Relaxed structures: In0.375Ga0.625As/In0.5Ga0.5As on In0.375Ga0.625As(001)

Each layer is strained to the substrate's lattice, and an alloy is one quasirandom cell.

A superlattice of the two layers (As48Ga27In21), relaxed in r2SCAN:
96
Lattice="8.2222 0 0 0 8.2222 0 0 0 35.2147" pbc="T T T"
Ga 4.127 4.163 0.688
Ga 8.206 4.175 0.653
Ga 4.127 8.157 0.687
In 8.208 8.167 0.7
As 2.051 4.228 2.03
As 6.172 4.207 2.066
As 2.167 8.105 2.147
As 6.055 8.12 2.183
In 2.096 2.093 3.556
In 6.129 2.091 3.595
Ga 2.092 6.125 3.588
Ga 6.132 6.123 3.597
As 0.004 6.161 4.924
As 4.11 6.058 5.045
As 0.012 2.048 5.087
As 4.101 2.164 5.208
In 0.004 4.148 6.596
Ga 4.109 4.15 6.609
In 0.005 8.174 6.601
In 4.109 8.185 6.602
As 2.159 4.131 8.093
As 6.066 4.129 8.089
As 2.057 8.218 8.204
As 6.168 8.219 8.2
Ga 2.091 2.096 9.518
Ga 6.134 2.095 9.518
Ga 2.09 6.141 9.51
Ga 6.134 6.141 9.51
As 0.003 6.066 10.81
As 0.002 2.171 10.856
As 4.11 6.171 10.919
As 4.111 2.053 10.966
Ga 0.004 4.149 12.313
Ga 4.109 4.142 12.31
In 0.005 8.203 12.306
Ga 4.109 8.189 12.341
As 2.069 4.188 13.696
As 6.156 4.197 13.678
As 2.144 8.14 13.805
As 6.08 8.133 13.788
In 6.133 2.088 15.22
Ga 2.089 6.127 15.207
Ga 6.135 6.128 15.197
In 2.093 2.087 15.263
As 8.218 6.08 16.546
As 4.116 6.145 16.65
As 8.202 2.144 16.771
As 4.137 2.058 16.875
Ga 4.124 4.164 18.135
Ga 8.199 4.173 18.106
Ga 4.132 8.159 18.132
In 8.2 8.157 18.154
As 2.045 4.146 19.453
As 6.165 4.218 19.534
As 2.169 8.2 19.57
As 6.051 8.107 19.653
In 2.099 2.101 21.078
In 6.13 2.09 21.081
In 2.088 6.13 21.127
Ga 6.123 6.121 21.086
As 8.101 6.164 22.515
As 0.005 2.049 22.615
As 4.225 6.059 22.638
As 4.115 2.166 22.738
Ga 4.155 4.147 24.167
In 8.185 4.141 24.153
In 4.15 8.192 24.162
In 8.175 8.183 24.16
As 2.16 4.215 25.585
As 6.066 4.112 25.703
As 2.051 8.113 25.699
As 6.163 0.007 25.817
In 2.088 2.087 27.116
Ga 6.127 2.094 27.136
Ga 2.094 6.127 27.111
Ga 6.136 6.137 27.123
As 0.003 6.06 28.443
As 8.115 2.166 28.544
As 4.116 6.166 28.552
As 4.213 2.047 28.654
Ga 4.141 4.136 29.966
Ga 8.18 4.146 29.971
Ga 4.154 8.187 29.997
In 8.188 8.194 29.964
As 2.06 4.101 31.275
As 2.15 0.017 31.385
As 6.147 4.207 31.404
As 6.081 8.12 31.515
In 2.086 6.133 32.898
Ga 6.125 6.126 32.936
In 2.096 2.097 32.951
In 6.132 2.087 32.959
As 8.132 6.082 34.338
As 4.19 6.148 34.448
As 0.004 2.149 34.505
As 4.113 2.059 34.617
